Relaxed structures from a DFT study of Cr on W's site beside a vacancy of Se in free-standing monolayer 2H-WSe2

They can include metastable forms and reference structures, such as a clean host or a free molecule. Learned potentials proposed many of the starting structures, and made any amorphous part.

A slab (CrSe71W35, charge +1, net moment 5 μB), relaxed in r2SCAN+rVV10:
107
Lattice="19.7951 0 0 -9.8975 17.143 0 0 0 19" pbc="T T F"
Se 3.307 1.902 7.829
Se 16.488 1.901 7.829
Se -1.671 4.823 7.798
Se 1.67 4.823 7.798
Se 9.897 13.299 7.842
Se -8.158 16.129 7.771
Se 8.158 16.129 7.77
Se -4.896 16.17 7.835
Se 4.895 16.17 7.835
Se 6.604 1.919 7.871
Se 9.897 1.914 7.881
Se 13.191 1.919 7.871
Se 4.952 4.774 7.878
Se 8.249 4.768 7.893
Se 11.545 4.768 7.893
Se 14.843 4.774 7.878
Se -3.308 7.632 7.886
Se 0 7.637 7.884
Se 3.307 7.631 7.886
Se 6.6 7.62 7.892
Se 9.897 7.616 7.893
Se 13.194 7.62 7.892
Se -4.943 10.467 7.884
Se -1.648 10.48 7.884
Se 1.647 10.48 7.884
Se 4.942 10.467 7.884
Se 8.243 10.46 7.885
Se 11.551 10.46 7.885
Se -6.576 13.297 7.858
Se -3.287 13.322 7.878
Se -0.001 13.332 7.88
Se 3.286 13.322 7.878
Se 6.575 13.297 7.858
Se -1.638 16.193 7.878
Se 1.637 16.192 7.878
Se 0 1.807 8.092
Cr 9.897 16.782 9.325
W 6.598 0.007 9.531
W 9.897 0.011 9.547
W 13.196 0.006 9.531
W 4.933 2.86 9.526
W 14.861 2.859 9.526
W -1.677 2.995 9.451
W 1.677 2.994 9.452
W -3.284 5.715 9.543
W 0 5.695 9.52
W 3.283 5.715 9.543
W -1.655 8.578 9.549
W 1.654 8.578 9.549
W -6.591 11.417 9.547
W 6.59 11.417 9.547
W 9.897 11.425 9.539
W -4.944 14.286 9.527
W -1.646 14.286 9.545
W 1.645 14.286 9.546
W 4.943 14.286 9.527
W 8.24 14.266 9.494
W 11.554 14.266 9.494
W -6.541 17.124 9.479
W 6.54 17.123 9.479
W 8.247 2.858 9.55
W 11.548 2.857 9.551
W 6.593 5.718 9.556
W 9.897 5.717 9.561
W 13.202 5.717 9.556
W 4.951 8.573 9.558
W 8.249 8.566 9.559
W 11.545 8.566 9.56
W 14.843 8.573 9.558
W -3.298 11.425 9.551
W -0.001 11.431 9.552
W 3.297 11.425 9.551
Se 3.212 1.901 11.141
Se 16.584 1.901 11.14
Se 8.267 16.25 11.089
Se -8.267 16.251 11.089
Se 6.577 1.908 11.202
Se 9.897 1.907 11.219
Se 13.218 1.908 11.202
Se -1.622 4.755 11.22
Se 1.622 4.755 11.22
Se 4.934 4.755 11.204
Se 8.243 4.759 11.221
Se 11.551 4.759 11.221
Se 14.861 4.754 11.204
Se -3.296 7.616 11.216
Se 0 7.608 11.196
Se 3.295 7.616 11.216
Se 6.597 7.618 11.227
Se 9.897 7.618 11.23
Se 13.197 7.618 11.227
Se -4.947 10.478 11.223
Se -1.649 10.478 11.22
Se 1.648 10.478 11.22
Se 4.946 10.478 11.223
Se 8.249 10.481 11.215
Se 11.545 10.481 11.215
Se -6.606 13.342 11.191
Se -3.303 13.338 11.207
Se -0.001 13.338 11.217
Se 3.302 13.338 11.207
Se 6.605 13.342 11.191
Se 9.897 13.352 11.178
Se -4.943 16.191 11.19
Se -1.653 16.198 11.206
Se 1.652 16.198 11.206
Se 4.942 16.191 11.19

A slab (CrSe71W35, charge +1, net moment 3 μB), relaxed in HSE06:
107
Lattice="19.7233 0 0 -9.8616 17.0809 0 0 0 19" pbc="T T F"
Se 3.282 1.901 7.847
Se 16.438 1.915 7.847
Se -1.67 4.797 7.807
Se 1.665 4.818 7.788
Se -8.142 16.067 7.787
Se -4.882 16.112 7.847
Se 8.14 16.066 7.762
Se 6.578 1.909 7.882
Se 9.863 1.907 7.9
Se 13.145 1.911 7.883
Se 8.219 4.748 7.91
Se 11.504 4.749 7.909
Se 4.936 4.752 7.891
Se 14.785 4.753 7.894
Se -3.298 7.602 7.893
Se -0.003 7.619 7.881
Se 3.298 7.605 7.894
Se 6.577 7.59 7.904
Se 9.861 7.584 7.91
Se 13.145 7.59 7.905
Se -4.926 10.427 7.896
Se -1.643 10.446 7.89
Se 1.645 10.447 7.89
Se 4.927 10.429 7.897
Se 8.213 10.418 7.898
Se 11.51 10.419 7.899
Se -6.551 13.246 7.87
Se 6.553 13.249 7.87
Se 9.86 13.244 7.855
Se -3.275 13.276 7.887
Se 0.001 13.286 7.891
Se 3.278 13.279 7.887
Se -1.632 16.135 7.891
Se 1.636 16.136 7.89
Se 4.892 16.12 7.855
Se 0.003 1.812 8.019
Cr 9.833 16.774 9.331
W -1.618 2.967 9.444
W 1.617 3 9.427
W 6.571 0.007 9.54
W 13.151 0.008 9.541
W 4.915 2.847 9.532
W 14.805 2.848 9.536
W -3.269 5.695 9.549
W 0.001 5.677 9.508
W 3.265 5.69 9.546
W -1.65 8.548 9.549
W 1.648 8.549 9.548
W 9.861 11.379 9.549
W -4.926 14.235 9.535
W 4.93 14.234 9.535
W 8.214 14.215 9.501
W 11.51 14.206 9.502
W -6.534 17.051 9.484
W 6.558 17.072 9.48
W 9.864 0.007 9.557
W 8.212 2.844 9.563
W 11.512 2.847 9.564
W 6.566 5.696 9.566
W 9.861 5.691 9.575
W 13.154 5.697 9.568
W 4.934 8.539 9.566
W 8.217 8.533 9.571
W 11.505 8.534 9.571
W 14.791 8.537 9.566
W -6.567 11.375 9.556
W -3.286 11.385 9.557
W 0.001 11.39 9.555
W 3.286 11.387 9.557
W 6.569 11.377 9.556
W -1.641 14.235 9.553
W 1.643 14.237 9.553
Se 3.159 1.908 11.123
Se 16.549 1.91 11.137
Se -8.248 16.19 11.085
Se 8.25 16.191 11.105
Se 6.545 1.898 11.21
Se 9.862 1.898 11.226
Se 13.175 1.897 11.213
Se -1.601 4.735 11.203
Se 1.597 4.737 11.21
Se 4.908 4.732 11.208
Se 8.209 4.74 11.23
Se 11.512 4.741 11.232
Se 14.811 4.734 11.21
Se -3.279 7.587 11.219
Se -0.001 7.577 11.188
Se 3.279 7.585 11.215
Se 6.57 7.589 11.235
Se 9.861 7.588 11.238
Se 13.152 7.59 11.235
Se -4.927 10.439 11.226
Se -1.641 10.439 11.219
Se 1.643 10.439 11.219
Se 4.928 10.441 11.225
Se 8.218 10.441 11.223
Se 11.505 10.441 11.222
Se -6.581 13.293 11.197
Se -3.291 13.29 11.211
Se 0.002 13.289 11.218
Se 3.294 13.293 11.211
Se 6.584 13.297 11.196
Se 9.859 13.299 11.183
Se -4.932 16.136 11.193
Se -1.649 16.138 11.211
Se 1.652 16.138 11.213
Se 4.946 16.144 11.183

A slab (CrSe71W35, charge +1, net moment 1 μB), relaxed in HSE06:
107
Lattice="19.7233 0 0 -9.8616 17.0809 0 0 0 19" pbc="T T F"
Se 3.298 1.907 7.824
Se 16.425 1.907 7.825
Se -1.676 4.797 7.81
Se 1.675 4.797 7.809
Se -8.149 16.069 7.776
Se -4.893 16.117 7.848
Se 4.893 16.117 7.849
Se 8.149 16.069 7.777
Se 6.58 1.91 7.872
Se 9.862 1.906 7.886
Se 13.143 1.91 7.873
Se 4.937 4.756 7.884
Se 8.22 4.751 7.894
Se 11.503 4.751 7.894
Se 14.786 4.756 7.884
Se -3.298 7.604 7.885
Se 0 7.601 7.885
Se 3.297 7.604 7.885
Se 6.578 7.593 7.894
Se 9.862 7.59 7.898
Se 13.145 7.593 7.894
Se -4.927 10.429 7.888
Se -1.643 10.439 7.884
Se 1.642 10.439 7.884
Se 4.927 10.43 7.888
Se 8.215 10.425 7.888
Se 11.508 10.425 7.888
Se -6.552 13.249 7.859
Se 6.552 13.25 7.86
Se -3.276 13.275 7.877
Se 0 13.283 7.882
Se 3.276 13.275 7.877
Se 9.861 13.256 7.857
Se -1.634 16.133 7.877
Se 1.634 16.133 7.877
Se 0 1.833 8.078
Cr 9.862 16.787 9.347
W 1.677 2.959 9.45
W 6.577 0.007 9.529
W 9.861 0.005 9.544
W 13.146 0.007 9.53
W 4.918 2.846 9.527
W 8.214 2.849 9.549
W 11.508 2.849 9.549
W 14.804 2.846 9.528
W -1.677 2.958 9.45
W -3.277 5.701 9.544
W 0 5.665 9.519
W 3.277 5.701 9.544
W -1.65 8.542 9.546
W 1.649 8.542 9.546
W -6.569 11.379 9.547
W -3.285 11.384 9.549
W 0 11.386 9.548
W 3.284 11.384 9.548
W 6.569 11.379 9.547
W 9.861 11.382 9.541
W -8.2 14.215 9.499
W -4.928 14.228 9.526
W -1.642 14.235 9.542
W 1.642 14.235 9.542
W 4.927 14.228 9.526
W 8.2 14.215 9.499
W -6.551 17.077 9.478
W 6.551 17.077 9.479
W 6.573 5.697 9.555
W 9.861 5.694 9.56
W 13.15 5.697 9.556
W 4.933 8.539 9.556
W 8.218 8.538 9.559
W 11.505 8.538 9.559
W 14.79 8.539 9.557
Se 3.208 1.897 11.146
Se 16.514 1.897 11.147
Se -8.24 16.183 11.099
Se 8.24 16.183 11.1
Se 6.556 1.898 11.199
Se 9.861 1.899 11.211
Se 13.167 1.898 11.199
Se -1.623 4.734 11.203
Se 1.622 4.734 11.203
Se 4.921 4.737 11.2
Se 8.214 4.742 11.218
Se 11.508 4.742 11.218
Se 14.802 4.737 11.201
Se -3.285 7.591 11.214
Se 0 7.573 11.19
Se 3.285 7.591 11.214
Se 6.573 7.591 11.223
Se 9.861 7.591 11.224
Se 13.149 7.591 11.223
Se -4.929 10.441 11.216
Se -1.642 10.437 11.212
Se 1.641 10.437 11.212
Se 4.928 10.441 11.215
Se 8.219 10.444 11.213
Se 11.504 10.444 11.213
Se -6.577 13.293 11.193
Se -3.29 13.29 11.202
Se 0 13.289 11.207
Se 3.29 13.29 11.202
Se 6.577 13.293 11.193
Se 9.862 13.306 11.174
Se -4.937 16.138 11.174
Se -1.648 16.137 11.201
Se 1.648 16.137 11.201
Se 4.937 16.139 11.174

A slab (CrSe71W35, charge +1, net moment 5 μB), relaxed in HSE06:
107
Lattice="19.7233 0 0 -9.8616 17.0809 0 0 0 19" pbc="T T F"
Se 3.3 1.89 7.835
Se 16.424 1.889 7.835
Se -1.669 4.818 7.796
Se 1.669 4.817 7.797
Se 9.862 13.25 7.849
Se -8.114 16.064 7.775
Se -4.869 16.106 7.836
Se 4.869 16.105 7.836
Se 8.115 16.065 7.778
Se 6.582 1.91 7.872
Se 9.861 1.905 7.882
Se 13.141 1.91 7.871
Se 4.935 4.758 7.879
Se 8.22 4.751 7.894
Se 11.503 4.751 7.893
Se 14.788 4.758 7.878
Se -3.297 7.608 7.888
Se 0 7.614 7.886
Se 3.297 7.607 7.889
Se 6.577 7.593 7.894
Se 9.862 7.588 7.896
Se 13.146 7.593 7.894
Se -4.924 10.428 7.888
Se -1.642 10.442 7.887
Se 1.641 10.442 7.887
Se 4.924 10.428 7.888
Se 8.213 10.422 7.889
Se 11.51 10.422 7.889
Se -6.548 13.244 7.863
Se 6.547 13.244 7.863
Se -3.273 13.271 7.881
Se 0 13.281 7.884
Se 3.272 13.271 7.881
Se -1.63 16.131 7.879
Se 1.629 16.131 7.879
Se 0 1.821 8.081
Cr 9.864 16.718 9.333
W -1.671 2.996 9.442
W 1.672 2.994 9.443
W 6.578 0.004 9.53
W 9.861 0.009 9.545
W 13.144 0.004 9.53
W 8.218 2.847 9.548
W 11.506 2.847 9.547
W 4.921 2.852 9.523
W 14.803 2.852 9.522
W -3.275 5.698 9.541
W 0 5.679 9.519
W 3.275 5.698 9.542
W -1.648 8.547 9.549
W 1.648 8.547 9.549
W -6.564 11.374 9.548
W 6.564 11.374 9.548
W 9.862 11.382 9.541
W -4.921 14.232 9.529
W -1.639 14.233 9.546
W 1.638 14.233 9.545
W 4.921 14.232 9.529
W 8.206 14.203 9.497
W 11.517 14.204 9.497
W -6.503 17.053 9.48
W 6.502 17.051 9.48
W 6.57 5.697 9.554
W 9.862 5.695 9.559
W 13.154 5.697 9.553
W 4.934 8.541 9.558
W 8.219 8.535 9.559
W 11.504 8.534 9.559
W 14.789 8.541 9.558
W -3.285 11.382 9.552
W 0 11.389 9.553
W 3.285 11.382 9.552
Se 3.206 1.894 11.132
Se 16.518 1.895 11.131
Se -8.218 16.182 11.092
Se 8.22 16.183 11.088
Se 6.555 1.901 11.196
Se 9.862 1.901 11.213
Se 13.168 1.901 11.195
Se -1.62 4.745 11.214
Se 1.62 4.744 11.214
Se 4.918 4.737 11.199
Se 8.214 4.742 11.215
Se 11.51 4.742 11.215
Se 14.806 4.737 11.199
Se -3.285 7.59 11.213
Se 0 7.581 11.193
Se 3.285 7.59 11.213
Se 6.574 7.589 11.223
Se 9.862 7.589 11.225
Se 13.149 7.589 11.223
Se -4.928 10.438 11.22
Se -1.642 10.439 11.217
Se 1.642 10.439 11.217
Se 4.928 10.438 11.221
Se 8.219 10.441 11.212
Se 11.504 10.44 11.212
Se -6.576 13.289 11.191
Se -3.288 13.287 11.205
Se 0 13.289 11.214
Se 3.287 13.287 11.205
Se 6.576 13.289 11.191
Se 9.862 13.3 11.178
Se -4.915 16.129 11.19
Se -1.645 16.138 11.202
Se 1.644 16.138 11.202
Se 4.914 16.129 11.19

A slab (CrSe71W35), relaxed in HSE06:
107
Lattice="19.7233 0 0 -9.8616 17.0809 0 0 0 19" pbc="T T F"
Se 0 1.849 7.832
Se 3.278 1.916 7.821
Se 16.445 1.916 7.821
Se -1.659 4.756 7.798
Se 1.658 4.756 7.798
Se -6.561 13.271 7.85
Se 6.561 13.271 7.85
Se 9.861 13.273 7.845
Se -8.199 16.113 7.794
Se 8.198 16.112 7.793
Se 6.572 1.906 7.872
Se 9.861 1.904 7.885
Se 13.151 1.906 7.872
Se 4.932 4.748 7.87
Se 8.218 4.746 7.886
Se 11.505 4.746 7.886
Se 14.791 4.748 7.871
Se -3.293 7.593 7.867
Se 0 7.6 7.856
Se 3.292 7.593 7.867
Se 6.575 7.59 7.881
Se 9.861 7.588 7.886
Se 13.148 7.59 7.881
Se -4.929 10.434 7.874
Se -1.644 10.442 7.868
Se 1.644 10.442 7.868
Se 4.928 10.434 7.874
Se 8.215 10.431 7.873
Se 11.508 10.431 7.873
Se -3.282 13.284 7.868
Se 0 13.288 7.874
Se 3.281 13.284 7.868
Se -4.917 16.131 7.85
Se -1.64 16.137 7.874
Se 1.64 16.137 7.874
Se 4.916 16.131 7.85
W -1.602 2.888 9.431
W 1.601 2.888 9.431
Cr 9.861 16.987 9.35
W 3.279 0.01 9.482
W 6.569 0.005 9.528
W 9.861 0.003 9.54
W 13.154 0.005 9.528
W 16.444 0.01 9.482
W 4.907 2.846 9.521
W 8.21 2.848 9.544
W 11.513 2.848 9.544
W 14.816 2.846 9.521
W -3.27 5.685 9.52
W 0 5.665 9.484
W 3.269 5.685 9.52
W 6.568 5.694 9.542
W 9.861 5.693 9.549
W 13.155 5.693 9.542
W -4.928 8.537 9.538
W -1.645 8.538 9.523
W 1.645 8.538 9.523
W 4.927 8.537 9.538
W 8.216 8.54 9.543
W 11.507 8.541 9.543
W -6.573 11.39 9.531
W -3.286 11.387 9.533
W 0 11.386 9.532
W 3.285 11.387 9.533
W 6.572 11.39 9.531
W 9.861 11.39 9.525
W -8.213 14.235 9.49
W -4.934 14.236 9.518
W -1.645 14.237 9.534
W 1.644 14.237 9.534
W 4.934 14.236 9.518
W 8.212 14.235 9.49
Se 3.186 1.902 11.131
Se 16.537 1.902 11.131
Se -8.284 16.206 11.088
Se 8.283 16.205 11.088
Se 6.546 1.898 11.193
Se 9.861 1.899 11.203
Se 13.177 1.898 11.193
Se -1.599 4.699 11.162
Se 1.599 4.699 11.162
Se 4.908 4.737 11.188
Se 8.21 4.744 11.207
Se 11.512 4.744 11.207
Se 14.814 4.737 11.188
Se -3.276 7.578 11.189
Se 0 7.563 11.165
Se 3.275 7.578 11.189
Se 6.568 7.592 11.204
Se 9.861 7.595 11.207
Se 13.154 7.592 11.204
Se -4.931 10.441 11.195
Se -1.643 10.432 11.191
Se 1.642 10.432 11.191
Se 4.93 10.441 11.195
Se 8.219 10.449 11.195
Se 11.504 10.449 11.195
Se -6.587 13.305 11.179
Se -3.295 13.291 11.19
Se 0 13.286 11.194
Se 3.295 13.291 11.19
Se 6.587 13.305 11.179
Se 9.861 13.313 11.161
Se -4.958 16.144 11.169
Se -1.653 16.136 11.195
Se 1.652 16.136 11.195
Se 4.957 16.144 11.169

A slab (CrSe71W35, net moment 2 μB), relaxed in HSE06:
107
Lattice="19.7233 0 0 -9.8616 17.0809 0 0 0 19" pbc="T T F"
Se 6.547 1.896 7.795
Se 9.861 1.898 7.783
Se 13.176 1.896 7.794
Se -1.596 4.713 7.818
Se 1.596 4.714 7.818
Se 4.909 4.735 7.798
Se 8.21 4.742 7.775
Se 11.512 4.742 7.775
Se 14.813 4.735 7.797
Se -3.274 7.581 7.792
Se 0 7.568 7.822
Se 3.274 7.581 7.793
Se 6.568 7.592 7.775
Se 9.861 7.593 7.773
Se 13.155 7.592 7.775
Se -4.926 10.44 7.787
Se -1.641 10.435 7.793
Se 1.641 10.435 7.793
Se 4.926 10.44 7.787
Se 8.219 10.448 7.786
Se 11.504 10.448 7.786
Se -6.579 13.298 7.807
Se -3.293 13.292 7.799
Se 0 13.287 7.794
Se 3.293 13.292 7.798
Se 6.579 13.298 7.807
Se 9.862 13.314 7.832
Se -4.952 16.146 7.829
Se -1.652 16.136 7.795
Se 1.651 16.136 7.794
Se 4.952 16.146 7.828
Se 3.179 1.909 7.863
Se 16.543 1.91 7.862
Se -8.254 16.191 7.906
Se 8.256 16.192 7.907
W 9.861 0.003 9.449
W 8.21 2.848 9.441
W 11.513 2.848 9.441
W 6.57 5.697 9.439
W 9.861 5.693 9.431
W 13.153 5.697 9.439
W -4.928 8.536 9.443
W 4.928 8.536 9.443
W 8.216 8.539 9.436
W 11.507 8.539 9.436
W 3.297 0.011 9.525
W 6.575 0.006 9.466
W 13.149 0.006 9.465
W 16.426 0.012 9.524
W 4.915 2.847 9.47
W 14.808 2.847 9.47
W -3.268 5.691 9.461
W 0 5.674 9.502
W 3.267 5.691 9.461
W -1.646 8.542 9.462
W 1.646 8.542 9.462
W -6.569 11.382 9.453
W -3.284 11.387 9.453
W 0 11.387 9.455
W 3.283 11.387 9.453
W 6.569 11.382 9.453
W 9.861 11.384 9.458
W -8.197 14.221 9.504
W -4.93 14.231 9.473
W -1.643 14.237 9.456
W 1.643 14.237 9.456
W 4.93 14.231 9.473
W 8.198 14.22 9.503
W -1.615 2.925 9.566
W 1.615 2.925 9.566
Cr 9.863 16.813 9.662
Se 0 1.792 11.011
Se 6.578 1.91 11.12
Se 9.862 1.907 11.101
Se 13.145 1.91 11.12
Se 8.219 4.749 11.096
Se 11.504 4.749 11.096
Se 4.937 4.753 11.112
Se 14.786 4.753 11.111
Se -3.295 7.597 11.116
Se 0 7.608 11.132
Se 3.295 7.597 11.117
Se 6.577 7.591 11.101
Se 9.861 7.588 11.094
Se 13.146 7.591 11.101
Se -4.927 10.428 11.109
Se -1.644 10.442 11.119
Se 1.643 10.443 11.119
Se 4.926 10.429 11.109
Se 8.215 10.425 11.109
Se 11.508 10.425 11.109
Se -6.551 13.253 11.141
Se -3.278 13.279 11.121
Se 0 13.287 11.116
Se 3.278 13.28 11.121
Se 6.551 13.253 11.141
Se 9.862 13.261 11.141
Se -4.902 16.124 11.148
Se -1.636 16.136 11.117
Se 1.636 16.136 11.117
Se 4.901 16.125 11.147
Se 3.291 1.92 11.169
Se 16.432 1.92 11.168
Se -1.667 4.776 11.193
Se 1.666 4.777 11.194
Se -8.157 16.073 11.227
Se 8.158 16.075 11.225

A slab (CrSe71W35, net moment 4 μB), relaxed in HSE06:
107
Lattice="19.7233 0 0 -9.8616 17.0809 0 0 0 19" pbc="T T F"
Se 3.301 1.913 7.843
Se 16.42 1.9 7.849
Se -1.668 4.803 7.808
Se 1.664 4.779 7.826
Se -8.12 16.057 7.761
Se 4.873 16.109 7.848
Se 8.135 16.08 7.801
Se 6.58 1.909 7.889
Se 9.858 1.906 7.904
Se 13.139 1.91 7.889
Se 4.937 4.754 7.899
Se 8.218 4.751 7.912
Se 11.502 4.751 7.913
Se 14.787 4.759 7.895
Se -3.295 7.603 7.903
Se 0.003 7.608 7.891
Se 3.294 7.6 7.898
Se 6.576 7.592 7.911
Se 9.861 7.589 7.916
Se 13.147 7.593 7.911
Se -4.923 10.428 7.904
Se -1.641 10.441 7.899
Se 1.643 10.442 7.898
Se 4.926 10.428 7.903
Se 8.214 10.425 7.905
Se 11.51 10.424 7.905
Se -6.544 13.246 7.872
Se -3.274 13.275 7.894
Se 0 13.282 7.897
Se 3.275 13.273 7.894
Se 6.554 13.253 7.877
Se 9.866 13.256 7.867
Se -4.889 16.119 7.86
Se -1.634 16.132 7.893
Se 1.629 16.133 7.895
Se -0.009 1.774 8.065
Cr 9.918 16.724 9.344
W -1.646 2.977 9.445
W 3.322 0.008 9.484
W 6.58 0.003 9.544
W 13.145 0.002 9.544
W 4.919 2.847 9.539
W 1.641 2.922 9.455
W 14.799 2.855 9.537
W 0.002 5.676 9.523
W -8.194 14.209 9.508
W -4.924 14.23 9.54
W 4.923 14.236 9.541
W 8.21 14.215 9.512
W 6.506 17.06 9.49
W 9.858 0.005 9.561
W 8.212 2.848 9.567
W 11.506 2.847 9.566
W -3.272 5.695 9.554
W 3.269 5.696 9.552
W 6.571 5.697 9.571
W 9.86 5.694 9.577
W 13.154 5.698 9.57
W -4.931 8.54 9.572
W -1.644 8.544 9.558
W 1.649 8.544 9.556
W 4.929 8.537 9.571
W 8.217 8.538 9.575
W 11.505 8.537 9.575
W -6.564 11.377 9.561
W -3.282 11.384 9.564
W 0.001 11.387 9.563
W 3.285 11.383 9.563
W 6.566 11.379 9.562
W 9.863 11.385 9.555
W -1.64 14.235 9.558
W 1.64 14.234 9.558
Se 16.525 1.899 11.136
Se -8.231 16.178 11.115
Se 8.233 16.205 11.094
Se 3.198 1.904 11.158
Se 6.551 1.896 11.214
Se 9.859 1.899 11.227
Se 13.169 1.899 11.211
Se -1.606 4.733 11.216
Se 1.611 4.714 11.202
Se 4.912 4.735 11.211
Se 8.211 4.742 11.234
Se 11.51 4.742 11.232
Se 14.809 4.738 11.215
Se -3.279 7.586 11.223
Se 0.004 7.572 11.199
Se 3.278 7.582 11.224
Se 6.57 7.591 11.237
Se 9.861 7.592 11.239
Se 13.152 7.591 11.237
Se -4.925 10.44 11.231
Se -1.64 10.436 11.226
Se 1.642 10.435 11.225
Se 4.927 10.439 11.23
Se 8.219 10.446 11.226
Se 11.505 10.445 11.226
Se -6.573 13.293 11.205
Se -3.289 13.291 11.216
Se 0 13.287 11.223
Se 3.29 13.288 11.215
Se 6.581 13.299 11.203
Se 9.869 13.309 11.186
Se -4.941 16.143 11.186
Se -1.65 16.136 11.218
Se 1.645 16.137 11.215
Se 4.922 16.133 11.201

A slab (CrSe71W35, charge +2, net moment 2 μB), relaxed in HSE06:
107
Lattice="19.7233 0 0 -9.8616 17.0809 0 0 0 19" pbc="T T F"
Se 3.28 1.91 7.836
Se 16.443 1.91 7.837
Se -1.675 4.81 7.8
Se 1.674 4.809 7.8
Se 9.861 13.242 7.845
Se -8.142 16.066 7.772
Se -4.89 16.116 7.847
Se 4.889 16.116 7.847
Se 8.142 16.066 7.772
Se 6.578 1.911 7.875
Se 9.861 1.904 7.887
Se 13.144 1.911 7.875
Se 8.219 4.749 7.897
Se 11.503 4.749 7.897
Se 4.937 4.752 7.887
Se 14.785 4.752 7.887
Se -3.3 7.605 7.888
Se -0.001 7.606 7.888
Se 3.299 7.604 7.888
Se 6.578 7.59 7.893
Se 9.861 7.584 7.896
Se 13.143 7.591 7.893
Se -4.926 10.427 7.886
Se -1.644 10.443 7.883
Se 1.643 10.442 7.883
Se 4.925 10.427 7.886
Se 8.212 10.418 7.886
Se 11.509 10.418 7.886
Se -6.552 13.246 7.862
Se 6.551 13.246 7.862
Se -3.275 13.275 7.877
Se 0 13.282 7.882
Se 3.275 13.275 7.877
Se -1.636 16.134 7.881
Se 1.635 16.134 7.881
Se -0.001 1.844 8.075
Cr 9.862 16.771 9.33
W 6.571 0.01 9.533
W 9.861 0.007 9.548
W 13.152 0.01 9.533
W 4.914 2.842 9.532
W 14.808 2.842 9.532
W -1.663 2.998 9.457
W 1.663 2.997 9.457
W -3.274 5.695 9.547
W -0.001 5.657 9.518
W 3.273 5.695 9.547
W -1.652 8.548 9.547
W 1.651 8.548 9.547
W -3.287 11.385 9.55
W 0 11.386 9.549
W 3.286 11.385 9.55
W 6.567 11.373 9.547
W 9.861 11.376 9.539
W 13.155 11.373 9.546
W -4.926 14.231 9.527
W -1.642 14.234 9.544
W 1.641 14.234 9.545
W 4.925 14.231 9.527
W 8.215 14.209 9.495
W 11.508 14.209 9.495
W -6.55 17.064 9.482
W 6.549 17.063 9.482
W 8.215 2.845 9.553
W 11.507 2.845 9.553
W 6.57 5.697 9.558
W 9.861 5.692 9.563
W 13.152 5.697 9.558
W 4.936 8.538 9.558
W 8.22 8.533 9.56
W 11.502 8.533 9.56
W 14.786 8.539 9.558
Se 3.186 1.901 11.143
Se 16.537 1.901 11.143
Se -8.245 16.181 11.093
Se 8.245 16.181 11.092
Se 6.554 1.898 11.205
Se 9.861 1.897 11.218
Se 13.169 1.898 11.205
Se -1.619 4.749 11.22
Se 1.618 4.749 11.22
Se 4.92 4.735 11.204
Se 8.213 4.74 11.222
Se 11.509 4.74 11.222
Se 14.802 4.735 11.204
Se -3.287 7.593 11.215
Se -0.001 7.576 11.188
Se 3.285 7.593 11.215
Se 6.575 7.59 11.227
Se 9.861 7.587 11.228
Se 13.147 7.591 11.227
Se -4.93 10.44 11.219
Se -1.644 10.44 11.216
Se 1.642 10.44 11.216
Se 4.928 10.439 11.219
Se 8.218 10.439 11.214
Se 11.504 10.439 11.214
Se -6.582 13.291 11.188
Se -3.291 13.29 11.205
Se 0 13.288 11.211
Se 3.29 13.29 11.206
Se 6.581 13.291 11.188
Se 9.861 13.294 11.178
Se -4.935 16.136 11.182
Se -1.65 16.137 11.204
Se 1.649 16.137 11.204
Se 4.934 16.136 11.182

A slab (CrSe71W35, charge -1, net moment 1 μB), relaxed in r2SCAN+rVV10:
107
Lattice="19.7951 0 0 -9.8975 17.143 0 0 0 19" pbc="T T F"
Se 0 1.803 7.764
Se 3.272 1.931 7.84
Se 16.523 1.931 7.84
Se -1.655 4.753 7.814
Se 1.654 4.752 7.815
Se -8.242 16.175 7.799
Se 8.242 16.174 7.799
Se 6.591 1.912 7.891
Se 9.897 1.912 7.911
Se 13.203 1.912 7.89
Se 4.95 4.761 7.887
Se 8.247 4.76 7.913
Se 11.548 4.76 7.913
Se 14.845 4.761 7.887
Se -3.302 7.612 7.881
Se 0 7.636 7.853
Se 3.301 7.612 7.881
Se 6.598 7.614 7.903
Se 9.897 7.612 7.911
Se 13.197 7.614 7.903
Se -4.947 10.469 7.892
Se -1.651 10.482 7.882
Se 1.651 10.482 7.882
Se 4.946 10.469 7.892
Se 8.245 10.466 7.893
Se 11.55 10.466 7.893
Se -6.587 13.321 7.862
Se -3.295 13.335 7.884
Se 0 13.34 7.889
Se 3.295 13.335 7.884
Se 6.586 13.321 7.862
Se 9.897 13.319 7.854
Se -4.94 16.193 7.859
Se -1.648 16.198 7.894
Se 1.647 16.198 7.894
Se 4.94 16.193 7.859
Cr 9.897 17.078 9.333
W -1.514 2.861 9.432
W 1.513 2.86 9.432
W 3.283 0.02 9.485
W 6.585 0.003 9.547
W 13.209 0.003 9.547
W 16.512 0.02 9.484
W 4.917 2.857 9.536
W 14.878 2.857 9.535
W -3.275 5.693 9.532
W 0 5.701 9.484
W 3.275 5.693 9.532
W -1.647 8.568 9.535
W 1.646 8.568 9.535
W -6.597 11.434 9.549
W 0 11.43 9.548
W 6.596 11.434 9.549
W 9.897 11.433 9.544
W -8.246 14.294 9.498
W -4.957 14.292 9.534
W 4.956 14.292 9.534
W 8.246 14.294 9.498
W 9.897 0.002 9.565
W 8.235 2.853 9.572
W 11.56 2.853 9.571
W 6.587 5.711 9.567
W 9.897 5.71 9.578
W 13.208 5.711 9.567
W -4.94 8.565 9.558
W 4.94 8.564 9.558
W 8.244 8.57 9.568
W 11.55 8.57 9.568
W -3.299 11.43 9.55
W 3.298 11.43 9.55
W -1.652 14.29 9.554
W 1.651 14.29 9.553
Se 3.15 1.919 11.136
Se 16.645 1.92 11.135
Se -8.344 16.29 11.071
Se 8.343 16.29 11.071
Se 6.554 1.901 11.218
Se 9.897 1.903 11.232
Se 13.24 1.901 11.218
Se -1.574 4.689 11.165
Se 1.573 4.689 11.166
Se 4.913 4.747 11.211
Se 14.881 4.747 11.211
Se 8.235 4.758 11.236
Se 11.559 4.758 11.236
Se -3.277 7.593 11.205
Se 0 7.588 11.18
Se 3.276 7.593 11.205
Se 6.586 7.618 11.23
Se 9.897 7.622 11.235
Se 13.208 7.618 11.23
Se -4.947 10.479 11.216
Se -1.648 10.468 11.208
Se 1.648 10.468 11.208
Se 4.946 10.479 11.216
Se 8.248 10.491 11.218
Se 11.546 10.491 11.218
Se -3.312 13.342 11.209
Se 0 13.334 11.215
Se 3.311 13.342 11.209
Se -6.618 13.363 11.195
Se 6.618 13.363 11.195
Se 9.897 13.37 11.177
Se -4.994 16.21 11.186
Se -1.664 16.194 11.219
Se 1.664 16.194 11.219
Se 4.994 16.21 11.185
